Relaxed surfaces of AsS2K7 (Cmcm)

Miller indices refer to the conventional cell with roughly a = 7.5 Å, b = 22.4 Å, c = 7.4 Å. A slab's termination, or an adsorbate's site, needn't be the most stable one. Unless it was free, the lattice is the bulk crystal's, which may come from another functional.

A (131) slab (6 As, 42 K and 12 S atoms), relaxed in r2SCAN+rVV10 with the first 22 atoms held:
60
Lattice="10.5387 0 0 2.649 13.5857 0 0 0 28.4332" pbc="T T F"
K 3.931 3.599 12.082
K 3.94 12.634 12.066
K 9.209 9.616 12.927
K 9.01 0.665 12.995
K 1.118 5.185 13.221
K 6.744 5.189 13.215
K 3.931 9.408 13.217
K 4.111 0.449 13.296
S 3.931 6.343 14.045
S 6.57 10.96 14.108
As 1.291 1.984 14.166
S 6.56 2.206 14.325
As 11.839 11.182 14.267
S 9.2 6.824 14.389
K 9.02 12.717 15.137
K 9.199 3.758 15.216
K 6.387 7.977 15.218
K 12.013 7.981 15.212
K 4.12 12.502 15.439
K 3.922 3.551 15.506
K 9.19 0.533 16.367
K 9.2 9.568 16.352
K 6.494 2.079 8.048
K 3.955 12.682 8.425
K 3.586 3.846 8.5
K 6.588 8.078 8.658
K 9.179 12.322 8.702
K 9.455 3.857 8.77
K 11.902 8.157 8.86
S 9.114 0.558 9.597
S 9.225 9.471 9.748
As 3.937 0.66 9.843
As 6.502 4.944 9.784
S 3.903 9.869 9.989
S 1.375 5.252 10.079
K 1.059 2.192 10.773
K 6.704 10.989 10.844
K 3.985 6.857 10.899
K 11.672 11.106 10.859
K 9.189 6.634 11.028
K 6.764 1.945 11.182
K 6.366 11.221 17.251
K 3.942 6.533 17.405
K 9.146 6.309 17.534
K 1.459 2.06 17.575
K 6.426 2.177 17.589
K 12.071 10.975 17.66
S 9.227 3.297 18.444
S 11.756 7.915 18.354
As 6.628 8.223 18.65
As 9.194 12.506 18.59
S 3.905 3.695 18.685
S 4.017 12.609 18.836
K 1.228 5.01 19.573
K 3.952 0.845 19.731
K 3.675 9.31 19.664
K 6.542 5.088 19.775
K 9.545 9.32 19.933
K 9.176 0.485 20.008
K 6.636 11.087 20.386

A (111) slab (4 As, 28 K and 8 S atoms), relaxed in r2SCAN+rVV10 with the first 14 atoms held:
40
Lattice="10.5387 0 0 -2.6299 11.3596 0 0 0 25.362" pbc="T T F"
K 6.57 6.805 10.969
K 3.751 8.653 11.219
K -1.149 8.567 11.58
As 6.57 10.317 11.807
S 1.301 10.583 11.87
K 6.569 0.996 12.109
K 1.292 0.913 12.456
K 1.3 4.336 12.906
K 6.561 4.253 13.253
S -1.339 6.026 13.492
As 3.931 6.292 13.555
K 1.111 8.042 13.782
K 6.75 7.956 14.143
K 3.931 9.803 14.393
K 6.664 5.375 7.647
K 1.352 5.314 7.79
K 6.31 8.994 8.164
K 1.598 8.786 8.381
S 4.059 7.011 8.484
As -1.329 7.47 8.493
K -1.385 10.847 9.399
K 4.188 1.595 9.725
K 8.99 1.627 9.716
S 1.341 2.82 9.923
S 6.591 3.487 10.184
K -1.09 4.906 10.491
K 3.748 4.845 10.558
K 9.382 0.404 14.804
K 3.682 0.343 14.871
S 6.539 1.762 15.178
S 1.251 2.429 15.439
K 4.141 3.622 15.646
K 8.942 3.654 15.637
K 1.347 5.761 15.963
As 1.291 9.139 16.869
S 6.442 9.597 16.878
K -1.636 7.823 16.981
K 4.19 7.615 17.198
K -1.39 11.295 17.572
K 3.836 11.233 17.715

A (041) slab (6 As, 42 K and 12 S atoms), relaxed in r2SCAN+rVV10 with the first 22 atoms held:
60
Lattice="7.4452 0 0 3.7226 18.5642 0 0 0 28.8788" pbc="T T F"
K 5.846 12.571 12.22
K 9.045 12.571 12.22
K 3.723 15.173 12.601
S 7.445 15.276 12.739
K 5.707 17.938 12.983
K 9.183 17.938 12.983
K 1.738 4.414 13.522
K 5.707 4.414 13.522
S 3.723 1.966 13.567
As 3.723 7.031 14.139
K 5.846 9.574 14.439
K 9.045 9.574 14.439
As 3.723 12.117 14.74
S 3.723 17.182 15.312
K 5.707 14.734 15.357
K 9.183 14.734 15.357
K 1.738 1.21 15.895
K 5.707 1.21 15.895
S 7.445 3.872 16.139
K 3.723 3.974 16.278
K 1.6 6.577 16.659
K 5.846 6.577 16.659
K 0.764 1.611 7.744
K 4.541 0.036 8.207
S 3.53 2.851 8.271
K 5.355 5.333 8.452
K 1.944 5.479 8.455
K 9.248 10.378 8.842
K 4.968 15.491 8.825
K 5.58 10.431 8.854
S 3.723 7.914 9.094
As 3.644 12.841 9.801
K 8.85 15.244 9.889
As 10.957 18.119 10.113
S 7.427 4.715 10.743
K 5.436 2.347 10.781
K 1.865 2.216 10.884
K 1.745 7.244 11.443
K 5.692 7.25 11.421
S 7.436 9.885 11.584
K 3.713 9.966 11.773
K 3.732 9.182 17.105
S 7.454 9.263 17.295
K 5.7 11.903 17.436
K 9.198 11.898 17.457
K 5.58 16.932 17.995
S 7.463 14.432 18.136
K 9.454 16.801 18.098
As 3.934 1.029 18.765
K 6.04 3.904 18.99
As 3.801 6.307 19.078
S 3.723 11.234 19.785
K 1.865 8.717 20.025
K 5.642 8.769 20.037
K 2.477 3.657 20.054
K 5.501 13.669 20.424
K 9.536 13.814 20.427
S 3.915 16.296 20.608
K 6.627 0.547 20.671
K 6.681 17.537 21.135

A (021) slab (4 As, 28 K and 8 S atoms), relaxed in r2SCAN+rVV10 with the first 16 atoms held:
40
Lattice="7.4452 0 0 3.7226 13.3316 0 0 0 27.9243" pbc="T T F"
K 1.738 6.074 11.725
K 5.707 6.074 11.725
S 3.723 3.781 12.582
K 1.985 1.142 12.895
K 5.46 1.142 12.895
K 3.723 11.74 13.455
S 7.445 11.883 13.551
K 5.846 9.159 13.962
K 9.045 9.159 13.962
S 7.445 6.434 14.373
K 3.723 6.578 14.47
K 1.738 3.844 15.029
K 5.707 3.844 15.029
S 7.445 1.205 15.342
K 5.707 12.243 16.2
K 9.183 12.243 16.2
K 4.643 11.823 7.692
K 8.516 13.318 8.019
S 7.373 10.587 8.153
K 5.698 8.008 8.727
K 9.18 8.078 8.67
S 7.471 5.572 9.231
K 1.758 3.128 9.701
K 5.639 3.281 9.918
As 7.358 0.45 10.16
K 9.14 11.105 10.717
K 5.816 11.223 10.81
As 3.747 8.697 11.424
As 3.698 9.62 16.5
K 9.075 7.095 17.114
K 5.75 7.213 17.207
As 3.809 4.536 17.764
K 5.529 1.705 18.007
K 1.965 1.858 18.223
S 7.419 12.745 18.693
K 9.193 10.309 19.197
K 5.711 10.239 19.254
S 7.518 7.73 19.771
K 6.374 4.999 19.906
K 2.803 6.494 20.232

A (131) slab (6 As, 42 K and 12 S atoms), relaxed in r2SCAN+rVV10 with the first 22 atoms held:
60
Lattice="10.5387 0 0 2.649 13.5857 0 0 0 28.4014" pbc="T T F"
K 1.31 5.179 12.05
K 3.95 9.73 12.066
K 6.579 2.161 12.911
K 9.029 6.796 12.979
K 1.302 1.954 13.202
K 6.763 11.32 13.199
K 11.675 11.316 13.205
K 4.13 6.58 13.28
S 3.95 12.474 14.029
S 3.94 3.506 14.092
As 11.849 8.115 14.15
As 9.209 3.728 14.251
S 6.58 8.338 14.309
S 9.219 12.955 14.373
K 6.39 5.263 15.122
K 3.757 0.523 15.202
K 9.383 0.527 15.196
K 9.218 9.889 15.2
K 1.49 5.048 15.423
K 3.941 9.682 15.49
K 6.57 2.113 16.336
K 9.209 6.664 16.352
K 9.249 12.728 8.051
K 4.06 9.719 8.365
K 1.382 5.225 8.482
K 6.588 5.189 8.623
K 9.205 9.353 8.691
K 3.695 0.931 8.758
K 9.524 0.886 8.797
S 6.641 1.956 9.519
As 6.691 11.326 9.737
S 11.786 11.445 9.738
S 9.32 6.498 9.813
As 3.907 6.764 9.972
S 1.318 2.429 10.053
K 11.666 8.395 10.741
K 3.951 12.918 10.835
K 4.18 3.591 10.874
K 9.015 3.607 10.881
K 6.768 8.116 10.864
K 9.291 12.794 11.217
K 3.878 12.635 17.185
K 3.751 3.727 17.537
K 12.043 8.236 17.521
K 6.34 8.252 17.528
K 9.218 12.511 17.566
K 9.393 3.448 17.661
S 9.202 9.414 18.349
As 6.612 5.079 18.429
S 1.2 5.346 18.589
S 9.272 0.398 18.664
As 3.829 0.518 18.665
S 3.878 9.888 18.882
K 6.824 10.913 19.644
K 11.534 10.957 19.605
K 1.315 2.49 19.71
K 3.932 6.654 19.779
K 9.137 6.619 19.919
K 6.46 2.124 20.036
K 3.919 12.702 20.35

A (131) slab (10 As, 70 K and 20 S atoms), relaxed in r2SCAN+rVV10 with the first 40 atoms held:
100
Lattice="10.5387 0 0 2.649 13.5857 0 0 0 37.0048" pbc="T T F"
S 6.56 2.206 14.325
As 11.839 11.182 14.267
S 9.2 6.824 14.389
K 9.02 12.717 15.137
K 9.199 3.758 15.216
K 6.387 7.977 15.218
K 12.013 7.981 15.212
K 4.12 12.502 15.439
K 3.922 3.551 15.506
K 9.19 0.533 16.367
K 9.2 9.568 16.352
K 3.93 6.55 17.213
K 6.38 11.185 17.28
K 1.465 2.124 17.501
K 6.377 2.119 17.507
K 9.191 6.343 17.503
K 12.019 10.969 17.582
S 9.19 3.277 18.33
S 11.83 7.895 18.394
As 9.2 12.504 18.452
As 6.56 8.117 18.553
S 3.931 12.726 18.611
S 3.921 3.758 18.674
K 3.741 9.652 19.423
K 3.92 0.692 19.502
K 1.108 4.912 19.504
K 6.734 4.916 19.498
K 9.38 9.436 19.724
K 9.182 0.485 19.792
K 3.921 6.502 20.637
K 6.56 11.053 20.653
K 9.19 3.485 21.499
K 11.64 8.119 21.566
K 3.912 3.277 21.789
K 3.747 12.64 21.792
K 9.373 12.644 21.787
K 6.741 7.904 21.867
S 3.912 0.212 22.616
S 6.551 4.829 22.68
As 3.921 9.439 22.738
K 6.496 2.078 7.991
K 3.578 3.852 8.377
K 3.931 12.691 8.353
K 6.606 8.084 8.572
K 9.18 12.323 8.62
K 9.451 3.857 8.705
K 11.913 8.161 8.797
S 9.077 0.573 9.516
As 3.925 0.666 9.747
As 6.498 4.957 9.703
S 9.244 9.471 9.687
S 3.907 9.877 9.909
S 1.386 5.245 10.022
K 1.028 2.158 10.708
K 4.005 6.876 10.829
K 6.729 10.981 10.765
K 11.678 11.131 10.815
K 9.193 6.635 10.97
K 6.742 1.969 11.147
K 3.805 3.67 11.874
K 4.061 12.554 12.018
K 9.033 0.651 12.914
K 9.216 9.61 12.866
K 6.751 5.181 13.128
K 3.902 9.384 13.109
K 4.142 0.48 13.176
K 1.103 5.21 13.178
S 3.949 6.342 13.995
S 6.544 10.986 14.029
As 1.297 1.967 14.091
As 1.275 5.068 22.914
S 9.162 0.694 23.01
S 9.216 9.635 22.976
K 1.47 1.826 23.827
K 8.97 6.555 23.828
K 6.361 1.854 23.877
K 11.859 11.237 23.895
K 4.079 6.385 24.091
K 6.545 11.011 24.139
K 11.699 8.067 24.986
K 9.306 3.365 25.131
K 6.37 5.066 25.857
K 3.918 0.4 26.035
K 9.107 0.159 26.176
K 4.083 9.49 26.189
K 9.032 9.64 26.24
K 1.544 4.877 26.296
S 1.186 1.791 26.983
S 11.853 10.744 27.096
As 6.614 2.078 27.302
As 9.186 6.369 27.258
S 6.516 11.15 27.318
S 4.034 6.462 27.489
K 3.847 12.46 28.208
K 3.66 3.179 28.3
K 6.58 8.298 28.385
K 9.155 12.537 28.433
K 9.533 3.183 28.628
K 11.83 7.93 28.651
K 6.616 4.957 29.014
